Relaxed surfaces of TaMn3Ni12 (Im-3m)

Miller indices refer to the conventional cell with roughly a = 7.1 Å. A slab's termination, or an adsorbate's site, needn't be the most stable one. Unless it was free, the lattice is the bulk crystal's, which may come from another functional.

A (111) slab (15 Mn, 60 Ni and 5 Ta atoms, net moment 85.9 μB), relaxed in r2SCAN:
80
Lattice="10.108 0 0 5.054 8.7538 0 0 0 23.1727" pbc="T T F"
Mn 5.054 0.006 7.385
Mn 2.532 4.374 7.385
Mn 7.576 4.374 7.385
Ta 0 0 7.488
Ni 3.759 2.17 7.483
Ni 6.349 2.17 7.483
Ni 8.854 2.19 7.543
Ni 11.362 2.19 7.543
Ni 5.054 4.413 7.483
Ni 10.108 4.377 7.527
Ni 6.324 6.573 7.543
Ni 8.844 6.565 7.527
Ni 11.372 6.565 7.527
Ni 13.892 6.573 7.543
Ni 7.578 8.745 7.543
Ni 12.638 8.745 7.543
Ni 1.256 0.725 9.541
Ni 3.793 0.714 9.524
Ni 6.315 0.714 9.524
Ni 8.852 0.725 9.541
Ni 2.515 2.928 9.524
Ta 5.054 2.918 9.476
Ni 7.593 2.928 9.524
Mn 10.108 2.928 9.536
Ni 3.776 5.112 9.524
Ni 6.332 5.112 9.524
Ni 8.826 5.096 9.51
Ni 11.39 5.096 9.51
Ni 5.054 7.304 9.541
Mn 7.589 7.29 9.536
Ni 10.108 7.317 9.51
Mn 12.627 7.29 9.536
Mn 2.527 1.459 11.586
Ni 5.054 1.457 11.586
Mn 7.581 1.459 11.586
Ni 10.108 1.461 11.586
Ni 3.789 3.648 11.586
Ni 6.319 3.648 11.586
Ni 8.839 3.637 11.586
Ni 11.378 3.637 11.586
Mn 5.054 5.836 11.586
Ni 7.569 5.836 11.586
Ta 10.108 5.836 11.586
Ni 12.647 5.836 11.586
Ni 6.319 8.023 11.586
Ni 8.839 8.035 11.586
Ni 11.378 8.035 11.586
Ni 13.897 8.023 11.586
Ni 3.798 2.193 13.632
Ni 6.31 2.193 13.632
Ni 8.847 2.204 13.649
Ni 11.369 2.204 13.649
Ni 5.054 4.368 13.632
Mn 7.589 4.382 13.637
Mn 12.627 4.382 13.637
Ni 6.332 6.56 13.649
Ni 13.884 6.56 13.649
Ni 7.593 8.744 13.649
Mn 10.108 8.744 13.637
Ni 12.623 8.744 13.649
Ta 0 0 13.697
Ni 10.108 4.355 13.663
Ni 8.826 6.576 13.663
Ni 11.39 6.576 13.663
Ni 3.8 0.728 15.629
Ni 6.308 0.728 15.629
Ni 2.53 2.927 15.629
Ni 7.578 2.927 15.629
Ni 3.784 5.099 15.629
Ni 6.324 5.099 15.629
Ni 8.844 5.106 15.646
Ni 11.372 5.106 15.646
Ni 10.108 7.295 15.646
Ni 1.295 0.748 15.69
Ni 8.813 0.748 15.69
Ta 5.054 2.918 15.685
Ni 5.054 7.259 15.69
Mn 10.108 2.912 15.787
Mn 7.576 7.298 15.787
Mn 12.64 7.298 15.787

A (111) slab with H added as an adsorbate (1 H, 15 Mn, 60 Ni and 5 Ta atoms, net moment 84.7 μB), relaxed in r2SCAN with the first 48 atoms held:
81
Lattice="10.108 0 0 5.054 8.7538 0 0 0 23.1727" pbc="T T F"
Mn 5.054 0.006 6.135
Mn 2.532 4.374 6.135
Mn 7.576 4.374 6.135
Ta 0 0 6.238
Ni 3.759 2.17 6.233
Ni 6.349 2.17 6.233
Ni 5.054 4.413 6.233
Ni 8.854 2.19 6.293
Ni 11.362 2.19 6.293
Ni 10.108 4.377 6.277
Ni 6.324 6.573 6.293
Ni 8.844 6.565 6.277
Ni 11.372 6.565 6.277
Ni 13.892 6.573 6.293
Ni 7.578 8.745 6.293
Ni 12.638 8.745 6.293
Ta 5.054 2.918 8.226
Ni 1.256 0.725 8.291
Ni 3.793 0.714 8.274
Ni 6.315 0.714 8.274
Ni 8.852 0.725 8.291
Ni 2.515 2.928 8.274
Ni 7.593 2.928 8.274
Mn 10.108 2.928 8.286
Ni 3.776 5.112 8.274
Ni 6.332 5.112 8.274
Ni 8.826 5.096 8.26
Ni 11.39 5.096 8.26
Ni 5.054 7.304 8.291
Mn 7.589 7.29 8.286
Ni 10.108 7.317 8.26
Mn 12.627 7.29 8.286
Mn 2.527 1.459 10.336
Ni 5.054 1.457 10.336
Mn 7.581 1.459 10.336
Ni 10.108 1.461 10.336
Ni 3.789 3.648 10.336
Ni 6.319 3.648 10.336
Ni 8.839 3.637 10.336
Ni 11.378 3.637 10.336
Mn 5.054 5.836 10.336
Ni 7.569 5.836 10.336
Ta 10.108 5.836 10.336
Ni 12.647 5.836 10.336
Ni 6.319 8.023 10.336
Ni 8.839 8.035 10.336
Ni 11.378 8.035 10.336
Ni 13.897 8.023 10.336
Ta 0 0 12.441
Ni 3.8 2.194 12.381
Ni 6.308 2.194 12.381
Ni 8.844 2.199 12.401
Ni 11.372 2.199 12.401
Ni 5.054 4.366 12.381
Mn 7.59 4.382 12.388
Ni 10.108 4.353 12.408
Mn 12.627 4.382 12.388
Ni 6.326 6.56 12.401
Ni 8.824 6.577 12.408
Ni 11.392 6.577 12.408
Ni 13.89 6.56 12.401
Ni 7.59 8.749 12.401
Mn 10.108 8.744 12.388
Ni 12.626 8.749 12.401
Ni 3.8 0.732 14.378
Ni 6.308 0.732 14.378
Ni 2.534 2.924 14.378
Ta 5.054 2.918 14.44
Ni 7.574 2.924 14.378
Ni 3.788 5.097 14.378
Ni 6.32 5.097 14.378
Ni 8.846 5.107 14.393
Ni 11.37 5.107 14.393
Ni 10.108 7.293 14.393
Ni 1.265 0.73 14.466
Ni 8.843 0.73 14.466
Mn 10.108 2.924 14.533
Ni 5.054 7.293 14.466
Mn 7.586 7.292 14.533
Mn 12.63 7.292 14.533
H 0 0 15.367

A (111) slab with H added as an adsorbate (1 H, 15 Mn, 60 Ni and 5 Ta atoms, net moment 85 μB), relaxed in r2SCAN with the first 48 atoms held:
81
Lattice="10.108 0 0 5.054 8.7538 0 0 0 23.1727" pbc="T T F"
Mn 5.054 0.006 6.135
Mn 2.532 4.374 6.135
Mn 7.576 4.374 6.135
Ta 0 0 6.238
Ni 3.759 2.17 6.233
Ni 6.349 2.17 6.233
Ni 5.054 4.413 6.233
Ni 8.854 2.19 6.293
Ni 11.362 2.19 6.293
Ni 10.108 4.377 6.277
Ni 6.324 6.573 6.293
Ni 8.844 6.565 6.277
Ni 11.372 6.565 6.277
Ni 13.892 6.573 6.293
Ni 7.578 8.745 6.293
Ni 12.638 8.745 6.293
Ta 5.054 2.918 8.226
Ni 1.256 0.725 8.291
Ni 3.793 0.714 8.274
Ni 6.315 0.714 8.274
Ni 8.852 0.725 8.291
Ni 2.515 2.928 8.274
Ni 7.593 2.928 8.274
Mn 10.108 2.928 8.286
Ni 3.776 5.112 8.274
Ni 6.332 5.112 8.274
Ni 8.826 5.096 8.26
Ni 11.39 5.096 8.26
Ni 5.054 7.304 8.291
Mn 7.589 7.29 8.286
Ni 10.108 7.317 8.26
Mn 12.627 7.29 8.286
Mn 2.527 1.459 10.336
Ni 5.054 1.457 10.336
Mn 7.581 1.459 10.336
Ni 10.108 1.461 10.336
Ni 3.789 3.648 10.336
Ni 6.319 3.648 10.336
Ni 8.839 3.637 10.336
Ni 11.378 3.637 10.336
Mn 5.054 5.836 10.336
Ni 7.569 5.836 10.336
Ta 10.108 5.836 10.336
Ni 12.647 5.836 10.336
Ni 6.319 8.023 10.336
Ni 8.839 8.035 10.336
Ni 11.378 8.035 10.336
Ni 13.897 8.023 10.336
Ni 3.794 2.193 12.384
Ni 6.31 2.193 12.377
Ni 8.847 2.203 12.397
Ni 11.374 2.203 12.404
Ni 5.052 4.372 12.384
Mn 7.586 4.379 12.389
Ni 10.107 4.358 12.413
Mn 12.626 4.382 12.377
Ni 6.333 6.56 12.399
Ni 8.824 6.577 12.41
Ni 11.387 6.576 12.413
Ni 13.887 6.556 12.404
Ni 7.593 8.743 12.399
Mn 10.108 8.748 12.389
Ni 12.624 8.745 12.397
Ta 10.106 0.001 12.451
Ni 1.295 0.742 14.439
Ni 3.792 0.729 14.38
Ni 6.306 0.727 14.379
Ni 8.812 0.748 14.439
Ni 2.534 2.936 14.412
Ta 5.065 2.912 14.423
Ni 7.577 2.929 14.379
Ni 3.779 5.092 14.412
Ni 6.319 5.105 14.38
Ni 8.846 5.111 14.39
Ni 11.374 5.105 14.416
Ni 5.059 7.261 14.439
Ni 10.105 7.291 14.39
Mn 10.098 2.904 14.533
Mn 7.578 7.297 14.541
Mn 12.642 7.311 14.533
H 2.556 4.36 15.326

A (111) slab with H added as an adsorbate (1 H, 15 Mn, 60 Ni and 5 Ta atoms, net moment 85 μB), relaxed in r2SCAN with the first 48 atoms held:
81
Lattice="10.108 0 0 5.054 8.7538 0 0 0 23.1727" pbc="T T F"
Mn 5.054 0.006 6.135
Mn 2.532 4.374 6.135
Mn 7.576 4.374 6.135
Ta 0 0 6.238
Ni 3.759 2.17 6.233
Ni 6.349 2.17 6.233
Ni 5.054 4.413 6.233
Ni 8.854 2.19 6.293
Ni 11.362 2.19 6.293
Ni 10.108 4.377 6.277
Ni 6.324 6.573 6.293
Ni 8.844 6.565 6.277
Ni 11.372 6.565 6.277
Ni 13.892 6.573 6.293
Ni 7.578 8.745 6.293
Ni 12.638 8.745 6.293
Ta 5.054 2.918 8.226
Ni 1.256 0.725 8.291
Ni 3.793 0.714 8.274
Ni 6.315 0.714 8.274
Ni 8.852 0.725 8.291
Ni 2.515 2.928 8.274
Ni 7.593 2.928 8.274
Mn 10.108 2.928 8.286
Ni 3.776 5.112 8.274
Ni 6.332 5.112 8.274
Ni 8.826 5.096 8.26
Ni 11.39 5.096 8.26
Ni 5.054 7.304 8.291
Mn 7.589 7.29 8.286
Ni 10.108 7.317 8.26
Mn 12.627 7.29 8.286
Mn 2.527 1.459 10.336
Ni 5.054 1.457 10.336
Mn 7.581 1.459 10.336
Ni 10.108 1.461 10.336
Ni 3.789 3.648 10.336
Ni 6.319 3.648 10.336
Ni 8.839 3.637 10.336
Ni 11.378 3.637 10.336
Mn 5.054 5.836 10.336
Ni 7.569 5.836 10.336
Ta 10.108 5.836 10.336
Ni 12.647 5.836 10.336
Ni 6.319 8.023 10.336
Ni 8.839 8.035 10.336
Ni 11.378 8.035 10.336
Ni 13.897 8.023 10.336
Ni 3.799 2.193 12.38
Ni 6.309 2.193 12.38
Ni 8.846 2.204 12.398
Ni 11.37 2.204 12.398
Ni 5.054 4.367 12.38
Mn 7.593 4.384 12.389
Ni 10.108 4.357 12.412
Mn 12.623 4.384 12.389
Ni 6.332 6.559 12.398
Ni 8.827 6.575 12.412
Ni 11.389 6.575 12.412
Ni 13.884 6.559 12.398
Ni 7.594 8.745 12.398
Mn 10.108 8.74 12.389
Ni 12.622 8.745 12.398
Ta 0 0 12.451
Ni 1.298 0.749 14.438
Ni 3.802 0.726 14.379
Ni 6.306 0.726 14.379
Ni 8.81 0.749 14.438
Ni 2.529 2.929 14.379
Ta 5.054 2.918 14.432
Ni 7.579 2.929 14.379
Ni 3.782 5.099 14.379
Ni 6.326 5.099 14.379
Ni 8.823 5.094 14.438
Ni 11.393 5.094 14.438
Ni 5.054 7.255 14.438
Ni 10.108 7.319 14.438
Mn 10.108 2.901 14.534
Mn 7.566 7.303 14.534
Mn 12.65 7.303 14.534
H 10.108 5.836 15.248

A (111) slab with Cl added as an adsorbate (1 Cl, 15 Mn, 60 Ni and 5 Ta atoms, net moment 86.9 μB), relaxed in r2SCAN with the first 48 atoms held:
81
Lattice="10.108 0 0 5.054 8.7538 0 0 0 23.1727" pbc="T T F"
Mn 5.054 0.006 6.135
Mn 2.532 4.374 6.135
Mn 7.576 4.374 6.135
Ta 0 0 6.238
Ni 3.759 2.17 6.233
Ni 6.349 2.17 6.233
Ni 5.054 4.413 6.233
Ni 8.854 2.19 6.293
Ni 11.362 2.19 6.293
Ni 10.108 4.377 6.277
Ni 6.324 6.573 6.293
Ni 8.844 6.565 6.277
Ni 11.372 6.565 6.277
Ni 13.892 6.573 6.293
Ni 7.578 8.745 6.293
Ni 12.638 8.745 6.293
Ta 5.054 2.918 8.226
Ni 1.256 0.725 8.291
Ni 3.793 0.714 8.274
Ni 6.315 0.714 8.274
Ni 8.852 0.725 8.291
Ni 2.515 2.928 8.274
Ni 7.593 2.928 8.274
Mn 10.108 2.928 8.286
Ni 3.776 5.112 8.274
Ni 6.332 5.112 8.274
Ni 8.826 5.096 8.26
Ni 11.39 5.096 8.26
Ni 5.054 7.304 8.291
Mn 7.589 7.29 8.286
Ni 10.108 7.317 8.26
Mn 12.627 7.29 8.286
Mn 2.527 1.459 10.336
Ni 5.054 1.457 10.336
Mn 7.581 1.459 10.336
Ni 10.108 1.461 10.336
Ni 3.789 3.648 10.336
Ni 6.319 3.648 10.336
Ni 8.839 3.637 10.336
Ni 11.378 3.637 10.336
Mn 5.054 5.836 10.336
Ni 7.569 5.836 10.336
Ta 10.108 5.836 10.336
Ni 12.647 5.836 10.336
Ni 6.319 8.023 10.336
Ni 8.839 8.035 10.336
Ni 11.378 8.035 10.336
Ni 13.897 8.023 10.336
Ta 0 0 12.449
Ni 3.817 2.204 12.406
Ni 6.291 2.204 12.406
Ni 8.843 2.201 12.395
Ni 11.373 2.201 12.395
Ni 5.054 4.347 12.406
Mn 7.588 4.381 12.371
Ni 10.108 4.352 12.405
Mn 12.628 4.381 12.371
Ni 6.328 6.558 12.395
Ni 8.823 6.578 12.405
Ni 11.393 6.578 12.405
Ni 13.889 6.558 12.395
Ni 7.593 8.749 12.395
Mn 10.108 8.745 12.371
Ni 12.623 8.749 12.395
Ni 1.293 0.747 14.437
Ni 3.801 0.736 14.361
Ni 6.307 0.736 14.361
Ni 8.815 0.747 14.437
Ni 2.538 2.924 14.361
Ni 7.57 2.924 14.361
Ni 3.791 5.094 14.361
Ni 6.317 5.094 14.361
Ni 8.851 5.11 14.378
Ni 11.365 5.11 14.378
Ni 5.054 7.261 14.437
Ni 10.108 7.287 14.378
Mn 10.108 2.906 14.528
Mn 7.571 7.301 14.528
Mn 12.646 7.301 14.528
Ta 5.054 2.918 14.741
Cl 5.054 2.918 17.034

A (111) slab with Cl added as an adsorbate (1 Cl, 15 Mn, 60 Ni and 5 Ta atoms, net moment 86.2 μB), relaxed in r2SCAN with the first 48 atoms held:
81
Lattice="10.108 0 0 5.054 8.7538 0 0 0 23.1727" pbc="T T F"
Mn 5.054 0.006 6.135
Mn 2.532 4.374 6.135
Mn 7.576 4.374 6.135
Ta 0 0 6.238
Ni 3.759 2.17 6.233
Ni 6.349 2.17 6.233
Ni 5.054 4.413 6.233
Ni 8.854 2.19 6.293
Ni 11.362 2.19 6.293
Ni 10.108 4.377 6.277
Ni 6.324 6.573 6.293
Ni 8.844 6.565 6.277
Ni 11.372 6.565 6.277
Ni 13.892 6.573 6.293
Ni 7.578 8.745 6.293
Ni 12.638 8.745 6.293
Ta 5.054 2.918 8.226
Ni 1.256 0.725 8.291
Ni 3.793 0.714 8.274
Ni 6.315 0.714 8.274
Ni 8.852 0.725 8.291
Ni 2.515 2.928 8.274
Ni 7.593 2.928 8.274
Mn 10.108 2.928 8.286
Ni 3.776 5.112 8.274
Ni 6.332 5.112 8.274
Ni 8.826 5.096 8.26
Ni 11.39 5.096 8.26
Ni 5.054 7.304 8.291
Mn 7.589 7.29 8.286
Ni 10.108 7.317 8.26
Mn 12.627 7.29 8.286
Mn 2.527 1.459 10.336
Ni 5.054 1.457 10.336
Mn 7.581 1.459 10.336
Ni 10.108 1.461 10.336
Ni 3.789 3.648 10.336
Ni 6.319 3.648 10.336
Ni 8.839 3.637 10.336
Ni 11.378 3.637 10.336
Mn 5.054 5.836 10.336
Ni 7.569 5.836 10.336
Ta 10.108 5.836 10.336
Ni 12.647 5.836 10.336
Ni 6.319 8.023 10.336
Ni 8.839 8.035 10.336
Ni 11.378 8.035 10.336
Ni 13.897 8.023 10.336
Ta -0.001 -0.001 12.436
Ni 3.811 2.2 12.408
Ni 6.303 2.191 12.378
Ni 8.844 2.203 12.395
Ni 11.376 2.212 12.416
Ni 5.048 4.363 12.378
Mn 7.578 4.375 12.384
Ni 10.102 4.356 12.407
Mn 12.623 4.37 12.398
Ni 6.33 6.557 12.395
Ni 8.823 6.571 12.407
Ni 11.389 6.576 12.406
Ni 13.882 6.558 12.39
Ni 7.604 8.746 12.416
Mn 10.096 8.746 12.398
Ni 12.62 8.743 12.39
Ni 1.243 0.718 14.426
Ni 3.747 0.705 14.424
Ni 6.334 0.72 14.359
Ni 8.809 0.739 14.436
Ni 2.484 2.893 14.424
Ni 7.569 2.924 14.378
Ni 3.791 5.125 14.359
Ni 6.317 5.093 14.378
Ni 8.837 5.102 14.389
Ni 11.354 5.114 14.387
Ni 5.044 7.259 14.436
Ni 10.106 7.276 14.387
Ta 5.079 2.933 14.488
Mn 10.087 2.907 14.529
Mn 7.561 7.282 14.529
Mn 12.64 7.298 14.523
Cl 3.753 2.167 16.382

A (111) slab with Cl added as an adsorbate (1 Cl, 15 Mn, 60 Ni and 5 Ta atoms, net moment 85.8 μB), relaxed in r2SCAN with the first 48 atoms held:
81
Lattice="10.108 0 0 5.054 8.7538 0 0 0 23.1727" pbc="T T F"
Mn 5.054 0.006 6.135
Mn 2.532 4.374 6.135
Mn 7.576 4.374 6.135
Ta 0 0 6.238
Ni 3.759 2.17 6.233
Ni 6.349 2.17 6.233
Ni 5.054 4.413 6.233
Ni 8.854 2.19 6.293
Ni 11.362 2.19 6.293
Ni 10.108 4.377 6.277
Ni 6.324 6.573 6.293
Ni 8.844 6.565 6.277
Ni 11.372 6.565 6.277
Ni 13.892 6.573 6.293
Ni 7.578 8.745 6.293
Ni 12.638 8.745 6.293
Ta 5.054 2.918 8.226
Ni 1.256 0.725 8.291
Ni 3.793 0.714 8.274
Ni 6.315 0.714 8.274
Ni 8.852 0.725 8.291
Ni 2.515 2.928 8.274
Ni 7.593 2.928 8.274
Mn 10.108 2.928 8.286
Ni 3.776 5.112 8.274
Ni 6.332 5.112 8.274
Ni 8.826 5.096 8.26
Ni 11.39 5.096 8.26
Ni 5.054 7.304 8.291
Mn 7.589 7.29 8.286
Ni 10.108 7.317 8.26
Mn 12.627 7.29 8.286
Mn 2.527 1.459 10.336
Ni 5.054 1.457 10.336
Mn 7.581 1.459 10.336
Ni 10.108 1.461 10.336
Ni 3.789 3.648 10.336
Ni 6.319 3.648 10.336
Ni 8.839 3.637 10.336
Ni 11.378 3.637 10.336
Mn 5.054 5.836 10.336
Ni 7.569 5.836 10.336
Ta 10.108 5.836 10.336
Ni 12.647 5.836 10.336
Ni 6.319 8.023 10.336
Ni 8.839 8.035 10.336
Ni 11.378 8.035 10.336
Ni 13.897 8.023 10.336
Ta 0.004 0.002 12.441
Ni 3.797 2.192 12.365
Ni 6.308 2.205 12.404
Ni 8.838 2.212 12.418
Ni 11.371 2.203 12.394
Ni 5.064 4.36 12.404
Mn 7.593 4.384 12.392
Ni 10.114 4.353 12.403
Mn 12.634 4.379 12.378
Ni 6.335 6.547 12.418
Ni 8.827 6.582 12.403
Ni 11.394 6.578 12.408
Ni 13.888 6.56 12.398
Ni 7.594 8.746 12.393
Ni 12.625 8.747 12.398
Mn 10.109 8.752 12.379
Ni 3.802 0.734 14.372
Ni 6.307 0.704 14.363
Ni 8.827 0.733 14.437
Ni 1.302 0.752 14.436
Ni 2.537 2.925 14.372
Ni 7.624 2.909 14.416
Ni 3.764 5.11 14.363
Ni 6.331 5.149 14.415
Ni 8.897 5.137 14.365
Ni 11.382 5.108 14.388
Ni 5.048 7.279 14.437
Ni 10.115 7.303 14.388
Ta 5.027 2.902 14.486
Mn 10.131 2.909 14.528
Mn 7.585 7.32 14.527
Mn 12.642 7.299 14.539
Cl 6.44 3.72 16.312
